Relaxed point defects in CuAlHg2S4 (I-42m)

Each is one defect in a periodic cell, named by the atoms that it adds and removes. Nearby atoms may have rearranged, and its site needn't be the most stable one. Unless it was free, the lattice is the bulk crystal's, which may come from another functional.

Al in place of one S atom (Al7Cu6Hg12S23, charge -4, atomic moments summing to 0.5 μB), loosely relaxed in r2SCAN+rVV10:
48
Lattice="2.7541 -8.2622 -5.6949 2.7541 8.2622 -5.6949 8.2622 -2.7541 5.6949" pbc="T T T"
Hg 6.075 -2.205 -8.596
S 4.551 -3.779 -7.237
S 7.06 -1.106 -6.612
S 4.145 1.396 -6.53
Cu 3.061 -2.442 -5.992
Al 5.429 -5.318 -5.766
Cu 8.346 -2.684 -5.557
Cu 8.419 2.586 -5.613
Al 5.52 -0.019 -5.454
Al 3.057 -6.087 -5.204
S 6.904 -4.107 -4.461
S 12.21 -4.224 -4.358
S 9.759 -1.215 -4.432
S 4.178 4.217 -4.437
S 4.1 -1.35 -4.301
S 6.895 1.378 -4.291
Hg 4.538 -7.888 -3.896
Hg 11.669 1.751 -3.06
Hg 2.889 -5.542 -2.76
Hg 5.451 -2.91 -2.773
Hg 11.356 -2.413 -2.83
Hg 2.494 -0.013 -2.662
Hg 5.435 2.781 -2.729
Hg 8.108 -5.475 -2.555
Hg 8.364 0.08 -2.635
S 6.597 -7.108 -1.466
S 9.41 -9.969 -1.431
S 9.66 -3.873 -1.32
S 1.292 -1.571 -1.162
S 6.868 -1.429 -1.113
S 4.033 1.404 -1.138
S 6.877 4.141 -1.143
S 9.551 1.504 -0.983
S 4.225 -4.123 -0.943
Al 8.111 -8.362 -0.4
S 9.939 -7.087 -0.14
Cu 10.797 5.3 -0.063
Al 8.252 -2.795 0.079
Al 2.81 -2.695 0.058
Cu 5.396 -0.065 0.083
Al 8.072 2.715 0.143
Cu 10.908 0.077 0.198
S 7.232 -4.417 1.265
S 6.698 1.394 1.327
S 9.502 -1.372 1.352
S 3.999 -1.347 1.388
Hg 5.503 -3.071 2.416
Hg 8.21 0.23 3.048

Al in place of one Cu atom (Al7Cu5Hg12S24, charge +2), loosely relaxed in r2SCAN+rVV10:
48
Lattice="2.7541 -8.2622 -5.6949 2.7541 8.2622 -5.6949 8.2622 -2.7541 5.6949" pbc="T T T"
Hg 5.624 -2.807 -8.477
Hg 8.349 -0.138 -8.456
Hg 5.39 2.848 -8.459
S 4.128 -4.144 -6.896
S 4.152 1.347 -6.87
S 6.86 -1.365 -6.845
Al 5.482 -5.526 -5.722
Cu 8.229 -2.786 -5.662
Al 13.766 -2.752 -5.693
Al 5.5 -0.002 -5.655
Al 11.027 -0.014 -5.665
Cu 2.759 2.748 -5.699
Al 5.499 5.524 -5.659
S 4.104 -6.908 -4.459
S 6.821 -4.187 -4.489
S 12.406 -4.104 -4.467
S 4.13 -1.373 -4.484
S 9.634 -1.363 -4.509
S 6.88 1.378 -4.502
S 4.133 4.15 -4.495
Hg 8.24 -5.502 -2.858
Hg 2.844 0.106 -2.906
Hg 5.522 2.732 -2.854
Hg 10.872 2.679 -2.933
Hg 8.195 5.377 -2.916
Hg 5.516 -2.746 -2.846
Hg 10.907 -2.619 -2.779
Hg 8.213 0.007 -2.849
S 9.667 -9.648 -1.237
S 6.928 -6.928 -1.201
S 4.092 -4.08 -1.196
S 9.628 -4.133 -1.228
S 1.35 -1.363 -1.225
S 6.9 -1.396 -1.209
S 4.122 1.388 -1.182
S 9.634 1.388 -1.198
S 6.886 4.129 -1.189
Cu 5.502 -5.512 -0.038
Cu 11.019 -5.49 -0.011
Al 8.273 -2.759 -0.043
Cu 5.552 0.018 -0.002
Al 8.276 2.77 -0.037
S 6.896 -4.114 1.14
S 9.64 -6.89 1.187
S 4.14 -1.369 1.188
S 9.627 -1.41 1.168
S 6.919 1.437 1.189
Hg 8.38 0.092 2.743

Al in place of one Hg atom (Al7Cu6Hg11S24, charge +1), loosely relaxed in r2SCAN+rVV10:
48
Lattice="2.7541 -8.2622 -5.6949 2.7541 8.2622 -5.6949 8.2622 -2.7541 5.6949" pbc="T T T"
Cu 5.531 0.082 -11.278
Hg 5.483 -2.783 -8.54
Hg 8.35 -0.101 -8.497
Al 5.507 2.759 -8.532
S 4.28 1.453 -7.114
S 4.121 -4.168 -6.87
S 6.861 -1.38 -6.898
Cu 2.806 2.749 -5.798
Cu 8.268 -2.763 -5.696
Al 5.534 0.045 -5.745
Al 5.453 5.476 -5.734
Al 5.472 -5.481 -5.633
Cu 2.758 -2.822 -5.597
Al 11.066 -0.033 -5.637
S 6.897 -4.161 -4.474
S 12.383 -4.153 -4.485
S 9.638 -1.357 -4.483
S 4.137 -1.285 -4.541
S 6.845 1.403 -4.508
S 4.132 4.118 -4.509
S 4.071 -6.731 -4.248
Hg 10.934 -2.818 -2.866
Hg 5.547 -2.691 -2.931
Hg 2.745 0.04 -2.853
Hg 8.223 0.033 -2.859
Hg 8.294 -5.54 -2.831
Hg 5.47 2.749 -2.799
S 3.974 -4.188 -1.414
S 9.663 -9.614 -1.189
S 6.955 -6.926 -1.155
S 9.656 -4.16 -1.156
S 6.881 -1.414 -1.218
S 1.376 -1.329 -1.165
S 9.623 1.398 -1.233
S 6.908 4.108 -1.202
S 4.052 1.396 -1.137
Cu 5.45 -5.503 -0.089
Al 8.269 -2.763 -0.024
Cu 5.5 -0.008 -0.005
Al 8.27 2.745 -0.002
S 6.866 -4.124 1.139
S 9.66 -1.388 1.128
S 4.107 -1.447 1.158
S 6.901 1.38 1.185
S 9.716 -7.027 1.434
Hg 8.296 -0.015 2.801
Hg 8.197 -5.377 2.878
Hg 5.524 -2.752 2.866

Hg in place of one Cu atom (Al16Cu15Hg33S64, charge +1), loosely relaxed in r2SCAN+rVV10:
128
Lattice="11.0163 11.0163 0 -11.0163 11.0163 0 0 11.0163 11.3898" pbc="T T T"
Cu -5.52 5.528 0.004
S -1.389 4.15 1.181
S -4.094 6.909 1.197
S 1.418 6.911 1.201
S -6.858 9.621 1.179
S -1.374 9.633 1.196
S 4.129 9.627 1.199
S -4.092 12.418 1.2
S 1.411 12.415 1.2
S 6.897 12.437 1.184
S -1.378 15.136 1.199
S 4.128 15.14 1.195
S -6.854 15.167 1.203
S -4.117 17.902 1.211
S 1.427 17.906 1.182
S -9.471 12.548 1.365
S -1.504 20.519 1.359
Hg -0.002 8.214 2.837
Hg -2.743 10.972 2.845
Hg 2.749 10.967 2.844
Hg -5.502 13.726 2.844
Hg -0.003 13.716 2.84
Hg -8.255 16.475 2.849
Hg -2.756 16.464 2.85
Hg -5.532 19.217 2.843
Hg 8.159 11.082 2.897
Hg 5.469 13.739 2.861
Hg 10.906 13.824 2.893
Hg 2.765 16.451 2.869
Hg 8.249 16.501 2.863
Hg 0.103 19.122 2.907
Hg 5.532 19.212 2.86
Hg 2.871 21.883 2.913
S -1.372 6.877 4.494
S -4.175 9.681 4.49
S 1.334 9.663 4.488
S -6.887 12.408 4.5
S -1.385 12.391 4.493
S 4.123 12.371 4.495
S -9.67 15.178 4.493
S -4.174 15.173 4.494
S 1.32 15.172 4.495
S 6.841 15.173 4.491
S -6.897 17.894 4.497
S -1.401 17.891 4.502
S 4.12 17.9 4.496
S -4.182 20.666 4.49
S 1.334 20.684 4.505
S -1.394 23.411 4.514
Al 0.014 5.533 5.69
Cu -2.763 8.277 5.668
Cu 2.757 8.29 5.686
Al -0.004 11.042 5.68
Al 5.506 11.026 5.691
Al -5.511 11.063 5.689
Cu -8.26 13.803 5.696
Cu -2.749 13.8 5.686
Cu 2.764 13.801 5.672
Cu 8.245 13.805 5.714
Al -5.509 16.554 5.691
Al -0.016 16.553 5.694
Al 5.505 16.554 5.691
Cu -2.754 19.311 5.696
Cu 2.757 19.3 5.706
Al -0.003 22.066 5.699
S -1.344 9.662 6.873
S -4.133 12.408 6.879
S 1.383 12.389 6.868
S -6.841 15.179 6.889
S -1.35 15.18 6.894
S 4.168 15.173 6.889
S -9.616 17.889 6.878
S -4.119 17.899 6.882
S 1.372 17.896 6.887
S 6.891 17.899 6.885
S -6.84 20.666 6.893
S -1.335 20.684 6.895
S 4.17 20.697 6.889
S -4.131 23.39 6.889
S 1.385 23.412 6.88
S -1.327 26.191 6.891
Hg 2.848 11.076 8.485
Hg 0.107 13.823 8.489
Hg -2.784 16.467 8.533
Hg 2.765 16.503 8.521
Hg 10.905 19.114 8.469
Hg -5.499 19.209 8.535
Hg -0.016 19.21 8.542
Hg 5.483 19.22 8.523
Hg 8.15 21.89 8.47
Hg -2.771 21.966 8.535
Hg 2.719 21.968 8.527
Hg -0.009 24.715 8.535
Hg 5.487 24.729 8.534
Hg -5.482 24.753 8.522
Hg -2.783 27.457 8.519
Hg 2.738 27.461 8.528
S -1.551 12.549 10.016
S -9.52 20.513 10.018
S -4.179 15.157 10.177
S 1.38 15.166 10.199
S -6.91 17.891 10.165
S -1.438 17.921 10.179
S 4.086 17.93 10.184
S -4.144 20.638 10.182
S 1.354 20.644 10.184
S 6.853 20.643 10.199
S -1.427 23.426 10.178
S 4.07 23.428 10.176
S -6.91 23.455 10.195
S 1.36 26.146 10.184
S -4.142 26.153 10.191
S -1.441 28.923 10.194
Hg 0.002 11.05 11.385
Al -2.796 13.838 11.386
Al 2.789 13.842 11.386
Cu -0.005 16.575 11.384
Cu 5.51 16.551 11.376
Al -8.222 19.266 11.382
Al -2.755 19.309 11.386
Al 2.744 19.31 11.384
Al 8.214 19.269 11.384
Cu -5.487 22.058 11.377
Cu -0.01 22.055 11.388
Cu 5.474 22.055 11.389
Al -2.753 24.807 11.387
Al 2.744 24.807 11.384
Cu -0.01 27.541 11.384

One Cu vacancy (Al16Cu15Hg32S64, charge -1), relaxed in r2SCAN+rVV10:
127
Lattice="11.0163 11.0163 0 -11.0163 11.0163 0 0 11.0163 11.3898" pbc="T T T"
Al 2.792 2.811 0.013
Cu -5.514 5.54 0.018
Al 8.254 8.274 0.004
S -9.571 12.429 1.114
S -1.356 20.654 1.091
S -1.375 4.13 1.18
S -4.076 6.913 1.215
S 1.428 6.913 1.196
S -6.864 9.617 1.19
S -1.367 9.632 1.19
S 4.141 9.633 1.189
S -4.082 12.421 1.197
S 1.424 12.418 1.197
S 6.923 12.433 1.189
S -1.368 15.137 1.192
S 4.134 15.135 1.205
S -6.84 15.176 1.198
S -4.101 17.912 1.201
S 1.431 17.918 1.198
Hg 0.002 8.203 2.839
Hg 2.757 10.947 2.846
Hg -8.318 11.006 2.765
Hg -2.748 10.96 2.844
Hg -5.52 13.71 2.844
Hg -0.014 13.707 2.84
Hg 5.509 13.683 2.844
Hg 8.3 16.449 2.85
Hg -2.751 16.473 2.85
Hg 2.733 16.469 2.846
Hg -5.502 19.226 2.849
Hg 5.497 19.233 2.846
Hg -0.072 19.282 2.759
Hg -2.685 21.919 2.764
Hg 0.044 24.654 2.759
Hg -8.259 16.455 2.854
S 1.332 20.683 4.438
S -1.383 23.403 4.444
S -1.386 6.887 4.497
S -4.167 9.665 4.492
S 1.327 9.668 4.499
S -6.899 12.367 4.473
S -1.382 12.381 4.505
S 4.111 12.387 4.501
S -9.706 15.164 4.465
S -4.17 15.169 4.493
S 1.334 15.159 4.496
S 6.836 15.174 4.478
S -6.897 17.902 4.498
S -1.362 17.9 4.47
S 4.122 17.889 4.488
S -4.161 20.707 4.463
Al 0.004 22.065 5.648
Al 0.002 5.537 5.684
Cu -2.748 8.299 5.708
Cu 2.745 8.292 5.71
Al -5.509 11.048 5.686
Al 0 11.044 5.718
Al 5.511 11.046 5.684
Cu -8.264 13.793 5.66
Cu -2.75 13.788 5.71
Cu 2.743 13.787 5.716
Cu 8.275 13.789 5.658
Al -5.507 16.556 5.686
Al 0.002 16.552 5.686
Al 5.508 16.551 5.684
Cu -2.742 19.311 5.663
Cu 2.742 19.315 5.657
S -1.33 9.66 6.925
S -4.117 12.366 6.899
S 1.385 12.382 6.924
S -6.844 15.17 6.878
S -1.308 15.162 6.903
S 4.182 15.174 6.892
S -9.65 17.898 6.902
S -4.115 17.903 6.872
S 1.387 17.903 6.874
S 6.892 17.89 6.882
S -6.851 20.707 6.905
S -1.323 20.69 6.869
S 4.165 20.682 6.876
S -4.108 23.404 6.869
S 1.383 23.401 6.865
S -1.331 26.18 6.875
Hg -2.752 16.455 8.516
Hg 2.731 16.459 8.522
Hg -5.516 19.225 8.519
Hg -0.003 19.223 8.529
Hg 5.524 19.242 8.526
Hg -2.756 21.962 8.524
Hg 2.748 21.981 8.525
Hg -5.51 24.696 8.527
Hg 0.009 24.723 8.531
Hg 5.525 24.727 8.528
Hg -2.739 27.487 8.523
Hg 2.751 27.485 8.525
Hg -2.684 11.006 8.6
Hg -0.038 13.642 8.606
Hg -10.946 19.281 8.61
Hg -8.332 21.916 8.604
S 1.388 15.144 10.184
S -4.171 15.177 10.171
S -6.909 17.909 10.171
S -1.421 17.928 10.175
S 4.088 17.932 10.16
S -4.135 20.645 10.18
S 1.373 20.646 10.179
S 6.874 20.636 10.178
S -6.919 23.443 10.18
S -1.42 23.431 10.175
S 4.086 23.436 10.174
S -4.131 26.148 10.164
S 1.37 26.151 10.181
S -1.429 28.932 10.172
S -1.44 12.432 10.253
S -9.655 20.65 10.278
Al -2.784 13.83 11.356
Cu 0.009 16.545 11.376
Cu 5.524 16.557 11.355
Al -8.247 19.289 11.367
Al -2.757 19.301 11.384
Al 2.763 19.303 11.376
Cu -5.511 22.056 11.381
Cu 0.007 22.058 11.379
Cu 5.522 22.059 11.376
Al -2.754 24.817 11.377
Al 2.759 24.817 11.383
Cu 0.001 27.573 11.382

Cu in place of one Hg atom (Al16Cu17Hg31S64, charge -1), relaxed in r2SCAN+rVV10:
128
Lattice="11.0163 11.0163 0 -11.0163 11.0163 0 0 11.0163 11.3898" pbc="T T T"
Al -2.714 2.793 0.048
Cu -5.499 5.543 0.009
Al -8.26 8.301 0.014
Al -2.76 8.292 0.008
Al 2.743 8.289 0.002
Al 8.272 8.3 0.003
Cu -5.525 11.044 0.021
Al -2.759 13.802 0
Cu 0.001 16.56 -0.001
Al 2.704 2.775 0.058
Cu -0.036 5.478 0.068
Cu -10.977 11.114 0.078
S -4.077 6.912 1.226
S 1.423 6.905 1.208
S -6.903 9.648 1.231
S -1.372 9.637 1.202
S 4.134 9.638 1.187
S -4.095 12.434 1.211
S 1.417 12.427 1.202
S 6.934 12.409 1.199
S -1.374 15.148 1.196
S 4.137 15.142 1.201
S -6.889 15.164 1.195
S -4.09 17.936 1.195
S 1.413 17.938 1.211
S -1.379 20.67 1.203
S -1.267 3.99 1.316
S -9.733 12.594 1.345
Hg -2.659 5.399 2.81
Hg -0.007 8.182 2.842
Hg -2.757 10.97 2.847
Hg -8.373 11.07 2.784
Hg -5.56 13.73 2.844
Hg -0.007 13.729 2.847
Hg 5.547 13.727 2.844
Hg 2.765 16.489 2.846
Hg -5.518 19.233 2.846
Hg 5.502 19.237 2.847
Cu -0.013 2.769 2.851
Hg 2.765 10.969 2.85
Hg -8.334 16.38 2.892
Hg -2.756 16.489 2.852
Hg -0.002 19.286 2.85
Hg -2.661 22.094 2.905
S -9.825 15.071 4.378
S -1.22 23.531 4.355
S -1.395 6.88 4.5
S -4.173 9.677 4.502
S 1.331 9.672 4.485
S -6.907 12.388 4.495
S -1.384 12.392 4.5
S 4.129 12.396 4.487
S -4.175 15.179 4.487
S 1.337 15.183 4.492
S 6.858 15.188 4.482
S -6.901 17.879 4.473
S -1.376 17.903 4.49
S 4.127 17.899 4.507
S -4.162 20.707 4.459
S 1.359 20.701 4.494
Al 0.01 5.504 5.648
Cu -8.326 13.836 5.63
Cu 8.328 13.763 5.611
Al -0.008 22.113 5.636
Cu -2.753 8.292 5.701
Cu 2.759 8.282 5.678
Al 0.001 11.046 5.695
Al 5.517 11.047 5.678
Al -5.514 11.062 5.693
Cu -2.761 13.803 5.699
Cu 2.758 13.801 5.694
Al 5.514 16.547 5.692
Al -5.511 16.561 5.687
Al 0.001 16.562 5.695
Cu -2.754 19.323 5.677
Cu 2.753 19.312 5.702
S -1.33 9.67 6.906
S -4.131 12.399 6.903
S 1.384 12.391 6.895
S -6.863 15.177 6.871
S -1.338 15.185 6.899
S 4.18 15.172 6.904
S -9.635 17.879 6.865
S -4.123 17.906 6.888
S 1.378 17.904 6.902
S 6.891 17.893 6.896
S -6.846 20.693 6.889
S -1.334 20.721 6.863
S 4.176 20.695 6.903
S -4.103 23.419 6.854
S 1.383 23.418 6.882
S -1.339 26.188 6.88
Hg -2.758 16.489 8.547
Hg 2.741 16.453 8.542
Hg -10.967 19.241 8.547
Hg -5.506 19.242 8.542
Hg -0.043 19.24 8.533
Hg 5.515 19.232 8.543
Hg -2.765 21.989 8.527
Hg 2.727 21.995 8.534
Hg 8.271 22.008 8.547
Hg -5.504 24.689 8.548
Hg -0.001 24.744 8.534
Hg -2.738 27.481 8.541
Hg 2.751 27.5 8.535
Hg 0.006 13.73 8.551
Hg -8.262 21.988 8.551
Hg 5.513 24.786 8.551
S -1.408 12.426 10.2
S -4.11 15.146 10.219
S 1.36 15.148 10.206
S -6.927 17.938 10.19
S -1.411 17.919 10.216
S 4.082 17.937 10.181
S 1.363 20.648 10.184
S -9.65 20.68 10.228
S -4.14 20.661 10.197
S 6.885 20.651 10.187
S -6.958 23.447 10.223
S -1.422 23.442 10.184
S 4.091 23.447 10.178
S -4.142 26.155 10.183
S 1.372 26.163 10.19
S -1.412 28.957 10.178
Cu 5.505 16.555 11.383
Cu -0.001 22.061 11.387
Cu 5.511 22.064 11.383
Al 2.756 24.818 11.388
